Relaxed structures: Pnnm NiSb2(010) on P6/mmm TaB2(10-11)

6 cells of NiSb2(010) on 9 of TaB2(10-11), with [10-1] along [1-10-1]; the film is strained by +2.2% and −3.3% in the plane and +0.9% along its normal. The learned potential PET-MAD placed the film on the substrate, for up to three pairs of terminations. DFT then relaxed up to 6 Å on each side of the interface, with the rest of the substrate held and the rest of the film rigid, and the same atoms of each slab alone.

The interface (108 B, 24 Ni, 48 Sb and 54 Ta atoms), relaxed in r2SCAN+rVV10:
234
Lattice="-4.623 -4.2523 0 13.8689 -12.757 0 0 0 38.4" pbc="T T F"
B 9.248 -15.171 6.999
B 4.625 -10.919 6.999
B 7.707 -10.919 6.999
B 10.789 -10.919 6.999
B 0.002 -6.666 6.999
B 3.084 -6.666 6.999
B 6.166 -6.666 6.999
B -1.539 -2.414 6.999
B 1.543 -2.414 6.999
B 7.706 -14.518 7.274
B 10.788 -14.518 7.274
B 3.083 -10.266 7.274
B 6.165 -10.266 7.274
B 9.247 -10.266 7.274
B -1.54 -6.013 7.274
B 1.542 -6.013 7.274
B 4.624 -6.013 7.274
B 0.001 -1.761 7.274
Ta 6.165 -12.699 7.405
Ta 9.247 -12.699 7.405
Ta 12.329 -12.699 7.405
Ta 1.542 -8.447 7.405
Ta 4.624 -8.447 7.405
Ta 7.706 -8.447 7.405
Ta -3.081 -4.194 7.405
Ta 0.001 -4.194 7.405
Ta 3.083 -4.194 7.405
B 7.706 -13.423 9.04
B 10.788 -13.423 9.04
B 3.083 -9.17 9.04
B 6.165 -9.17 9.04
B 9.247 -9.17 9.04
B -1.54 -4.918 9.04
B 1.542 -4.918 9.04
B 4.624 -4.918 9.04
B 0.001 -0.666 9.04
Ta 9.247 -15.238 9.396
Ta 4.625 -10.986 9.396
Ta 7.706 -10.986 9.396
Ta 10.788 -10.986 9.396
Ta 0.002 -6.734 9.396
Ta 3.083 -6.734 9.396
Ta 6.165 -6.734 9.396
Ta -1.54 -2.481 9.396
Ta 1.542 -2.481 9.396
B 6.164 -12.832 9.719
B 9.246 -12.832 9.719
B 12.328 -12.832 9.719
B 1.541 -8.58 9.719
B 4.623 -8.58 9.719
B 7.705 -8.58 9.719
B -3.082 -4.327 9.719
B 0 -4.327 9.719
B 3.082 -4.327 9.719
B 6.164 -11.684 11.11
B 9.246 -11.684 11.11
B 12.328 -11.684 11.11
B 1.541 -7.432 11.11
B 4.623 -7.432 11.11
B 7.705 -7.432 11.11
B -3.082 -3.18 11.11
B 0 -3.18 11.11
B 3.082 -3.18 11.11
Ta 7.705 -13.528 11.452
Ta 10.787 -13.528 11.452
Ta 3.082 -9.275 11.452
Ta 6.164 -9.275 11.452
Ta 9.246 -9.275 11.452
Ta -1.541 -5.023 11.452
Ta 1.541 -5.023 11.452
Ta 4.623 -5.023 11.452
Ta 0 -0.771 11.452
B 9.246 -15.377 11.801
B 4.623 -11.125 11.801
B 7.705 -11.125 11.801
B 10.787 -11.125 11.801
B 0 -6.873 11.801
B 3.082 -6.873 11.801
B 6.164 -6.873 11.801
B -1.541 -2.62 11.801
B 1.541 -2.62 11.801
B 9.246 -14.261 13.186
B 4.623 -10.008 13.186
B 7.705 -10.008 13.186
B 10.787 -10.008 13.186
B 0 -5.756 13.186
B 3.082 -5.756 13.186
B 6.164 -5.756 13.186
B -1.541 -1.504 13.186
B 1.541 -1.504 13.186
Ta 6.168 -11.855 13.531
Ta 9.25 -11.848 13.537
Ta 12.328 -11.841 13.53
Ta 1.54 -7.601 13.507
Ta 4.621 -7.603 13.501
Ta 7.703 -7.6 13.511
Ta 3.087 -3.352 13.517
Ta -3.082 -3.339 13.536
Ta 0.004 -3.346 13.516
B 7.708 -13.696 13.903
B 10.787 -13.693 13.9
B 3.084 -9.437 13.863
B 6.166 -9.44 13.868
B 9.253 -9.442 13.888
B -1.541 -5.18 13.877
B 1.545 -5.181 13.864
B 4.624 -5.186 13.867
B 0.001 -0.932 13.889
B 6.163 -8.294 15.249
B 9.248 -16.798 15.291
B 4.623 -12.543 15.276
B 7.707 -12.547 15.308
B 10.792 -12.542 15.292
B 0 -8.297 15.27
B 3.078 -8.294 15.254
B -1.537 -4.035 15.279
B 1.553 -4.043 15.265
Ta 9.255 -14.396 15.646
Ta 4.62 -10.137 15.575
Ta 7.705 -10.138 15.588
Ta 10.793 -10.138 15.642
Ta 0.005 -5.878 15.559
Ta 3.083 -5.893 15.563
Ta 6.162 -5.893 15.562
Ta -1.526 -1.632 15.611
Ta 1.546 -1.633 15.589
B 1.536 -7.716 15.94
B 4.618 -7.718 15.932
B 7.697 -7.707 15.943
B 3.09 -3.465 15.944
B 6.161 -11.966 15.986
B 9.255 -11.972 16.004
B 12.334 -11.963 15.993
B -3.067 -3.473 15.987
B 0.024 -3.47 15.954
B -1.518 -6.559 17.359
B 0.048 -2.382 17.417
B 10.813 -15.134 17.493
B 1.535 -6.586 17.473
B 4.617 -6.591 17.522
Ta 9.281 -16.971 17.63
B 7.707 -15.143 17.584
Ta 10.807 -12.681 17.638
Ta 4.587 -12.64 17.613
B 9.234 -10.857 17.559
B 3.066 -10.828 17.58
B 6.149 -10.833 17.577
Ta -0.012 -8.424 17.599
Ta 3.058 -8.418 17.585
Ta 6.153 -8.414 17.589
Ta -1.514 -4.198 17.621
Ta 1.585 -4.189 17.599
Ta 7.694 -12.644 17.673
B 9.269 -14.585 18.025
B 4.606 -10.227 18.002
B 7.697 -10.244 17.991
B 0.016 -5.988 17.994
B 3.08 -6.002 17.952
B 6.141 -5.979 17.968
B -1.5 -1.809 18.023
B 10.784 -10.289 18.061
B 1.57 -1.782 18.087
Ni -3.029 -5.144 19.963
Sb 3.237 -3.042 20.034
Sb 9.439 -13.717 20.11
Sb 5.692 -13.262 20.131
Sb 2.569 -7.658 20.25
Sb -0.737 -1.864 20.192
Sb 6.277 -8.233 20.345
Ni 11.572 -12.956 21.128
Ni 7.73 -12.261 21.084
Ni 3.899 -11.678 21.149
Ni 0.677 -6.148 21.103
Ni 4.607 -6.671 21.346
Sb 9.214 -16.22 21.609
Sb -1.087 -4.447 21.719
Sb 9.896 -11.245 21.897
Sb 6.035 -10.589 21.897
Sb 2.208 -9.92 21.916
Sb 2.807 -5.065 21.998
Sb 1.381 -2.243 23.247
Sb 11.438 -14.185 23.297
Sb 7.615 -13.501 23.29
Sb 8.377 -8.562 23.336
Sb 0.569 -7.195 23.351
Sb 4.49 -7.858 23.461
Ni 9.281 -15.234 24.137
Ni -0.82 -3.219 24.116
Ni 10.059 -10.249 24.218
Ni 6.204 -9.578 24.228
Ni 2.324 -8.87 24.249
Ni 3.034 -3.918 24.26
Sb -2.969 -4.249 25.023
Sb 11.746 -11.985 25.083
Sb 7.889 -11.304 25.097
Sb 4.021 -10.596 25.113
Sb 0.851 -4.907 25.071
Sb 4.769 -5.585 25.157
Sb 9.402 -14.116 26.468
Sb 5.549 -13.407 26.468
Sb 6.32 -8.446 26.468
Sb 2.467 -7.737 26.468
Sb -1.385 -7.029 26.468
Sb -0.615 -2.068 26.468
Ni 11.568 -13.102 27.355
Ni 7.716 -12.393 27.355
Ni 3.863 -11.685 27.355
Ni 4.634 -6.724 27.355
Ni 0.781 -6.015 27.355
Ni -3.071 -5.306 27.355
Sb 9.111 -16.349 28.218
Sb 9.881 -11.388 28.218
Sb 6.029 -10.679 28.218
Sb 2.176 -9.971 28.218
Sb 2.947 -5.01 28.218
Sb -0.906 -4.301 28.218
Sb 11.449 -14.053 29.802
Sb 7.597 -13.344 29.802
Sb 8.367 -8.383 29.802
Sb 4.515 -7.674 29.802
Sb 0.662 -6.965 29.802
Sb 1.433 -2.004 29.802
Ni 9.254 -15.191 30.363
Ni 10.024 -10.23 30.363
Ni 6.172 -9.521 30.363
Ni 2.319 -8.813 30.363
Ni 3.09 -3.852 30.363
Ni -0.763 -3.143 30.363
Sb 11.747 -11.699 31.477
Sb 7.895 -10.99 31.477
Sb 4.042 -10.281 31.477
Sb 4.813 -5.32 31.477
Sb 0.96 -4.612 31.477
Sb -2.892 -3.903 31.477

The strained slab of Pnnm NiSb2(010) alone (24 Ni and 48 Sb atoms), relaxed in r2SCAN+rVV10:
72
Lattice="-4.623 -4.2523 0 13.8689 -12.757 0 0 0 25.6" pbc="T T F"
Sb 9.452 -13.803 7.126
Sb 5.599 -13.094 7.126
Sb 6.37 -8.133 7.127
Sb 2.517 -7.424 7.127
Sb -1.336 -6.715 7.127
Sb -0.565 -1.755 7.127
Ni 11.584 -13.032 8.205
Ni 7.732 -12.323 8.205
Ni 3.879 -11.615 8.205
Ni 4.649 -6.653 8.205
Ni 0.797 -5.944 8.205
Ni -3.056 -5.236 8.205
Sb 9.151 -16.169 8.787
Sb 9.922 -11.208 8.787
Sb 6.07 -10.499 8.787
Sb 2.217 -9.79 8.787
Sb 2.987 -4.829 8.787
Sb -0.865 -4.12 8.787
Sb 11.442 -14.239 10.34
Sb 7.59 -13.53 10.339
Sb 8.361 -8.569 10.34
Sb 4.508 -7.861 10.339
Sb 0.655 -7.152 10.34
Sb 1.426 -2.191 10.34
Ni 9.274 -15.235 11.236
Ni 10.044 -10.274 11.236
Ni 6.192 -9.565 11.236
Ni 2.339 -8.856 11.236
Ni 3.11 -3.895 11.236
Ni -0.743 -3.186 11.236
Sb 11.725 -12.001 12.119
Sb 7.872 -11.293 12.119
Sb 4.02 -10.584 12.119
Sb 4.79 -5.623 12.118
Sb 0.938 -4.914 12.119
Sb -2.915 -4.205 12.119
Sb 9.416 -14.12 13.489
Sb 5.564 -13.411 13.489
Sb 6.334 -8.45 13.489
Sb 2.482 -7.741 13.489
Sb -1.371 -7.032 13.489
Sb -0.6 -2.071 13.489
Ni 11.582 -13.106 14.376
Ni 7.73 -12.397 14.376
Ni 3.877 -11.688 14.376
Ni 4.648 -6.727 14.376
Ni 0.795 -6.018 14.376
Ni -3.057 -5.31 14.376
Sb 9.125 -16.353 15.239
Sb 9.896 -11.392 15.239
Sb 6.043 -10.683 15.239
Sb 2.191 -9.974 15.239
Sb 2.961 -5.013 15.239
Sb -0.891 -4.304 15.239
Sb 11.464 -14.056 16.822
Sb 7.611 -13.347 16.822
Sb 8.382 -8.386 16.822
Sb 4.529 -7.678 16.822
Sb 0.677 -6.969 16.822
Sb 1.447 -2.008 16.822
Ni 9.268 -15.195 17.384
Ni 10.039 -10.233 17.384
Ni 6.186 -9.525 17.384
Ni 2.334 -8.816 17.384
Ni 3.104 -3.855 17.384
Ni -0.748 -3.146 17.384
Sb 11.762 -11.702 18.497
Sb 7.909 -10.994 18.497
Sb 4.057 -10.285 18.497
Sb 4.827 -5.324 18.497
Sb 0.975 -4.615 18.497
Sb -2.878 -3.906 18.497
